Relaxed crystal structures

ScHfPt2 (Fm-3m), relaxed in r2SCAN:
{"group": "Fm-3m", "cell": {"a": 6.603}, "sites": [["Sc", "4a", 0, 0, 0], ["Pt", "8c", 0.25, 0.25, 0.25], ["Hf", "4b", 0.5, 0.5, 0.5]]}

ScPt2Zn (Fm-3m), relaxed in r2SCAN:
{"group": "Fm-3m", "cell": {"a": 6.33}, "sites": [["Sc", "4a", 0, 0, 0], ["Pt", "8c", 0.25, 0.25, 0.25], ["Zn", "4b", 0.5, 0.5, 0.5]]}

LiTiPt2 (Fm-3m), relaxed in PBEsol:
{"group": "Fm-3m", "cell": {"a": 6.081}, "sites": [["Ti", "4a", 0, 0, 0], ["Pt", "8c", 0.25, 0.25, 0.25], ["Li", "4b", 0.5, 0.5, 0.5]]}

LiPt2Be (Fm-3m), relaxed in PBEsol:
{"group": "Fm-3m", "cell": {"a": 5.68}, "sites": [["Be", "4a", 0, 0, 0], ["Pt", "8c", 0.25, 0.25, 0.25], ["Li", "4b", 0.5, 0.5, 0.5]]}
